Relaxed surfaces of RbMn6Ge2 (P4/mmm)

Miller indices refer to the conventional cell with roughly a = 4.4 Å, c = 9.0 Å. A slab's termination, or an adsorbate's site, needn't be the most stable one. Unless it was free, the lattice is the bulk crystal's, which may come from another functional.

A (001) slab (8 Ge, 24 Mn and 4 Rb atoms), relaxed in r2SCAN:
36
Lattice="6.228 0 0 0 6.228 0 0 0 35.3303" pbc="T T F"
Rb 0 0 8.264
Ge 3.114 0 10.051
Ge 0 3.114 10.051
Mn 1.576 1.576 11.285
Mn 4.652 1.576 11.285
Mn 1.576 4.652 11.285
Mn 4.652 4.652 11.285
Mn 0 0 12.792
Mn 3.114 0 12.812
Mn 0 3.114 12.812
Mn 3.114 3.114 12.84
Mn 1.554 1.554 14.345
Mn 4.674 1.554 14.345
Mn 1.554 4.674 14.345
Mn 4.674 4.674 14.345
Ge 3.114 0 15.586
Ge 0 3.114 15.586
Rb 0 0 17.67
Rb 3.114 3.114 17.661
Ge 3.114 0 19.745
Ge 0 3.114 19.745
Mn 1.56 1.56 20.986
Mn 4.668 1.56 20.986
Mn 1.56 4.668 20.986
Mn 4.668 4.668 20.986
Mn 0 0 22.491
Mn 3.114 0 22.518
Mn 0 3.114 22.518
Mn 3.114 3.114 22.539
Mn 1.538 1.538 24.045
Mn 4.691 1.538 24.045
Mn 1.538 4.691 24.045
Mn 4.691 4.691 24.045
Ge 3.114 0 25.28
Ge 0 3.114 25.28
Rb 3.114 3.114 27.066
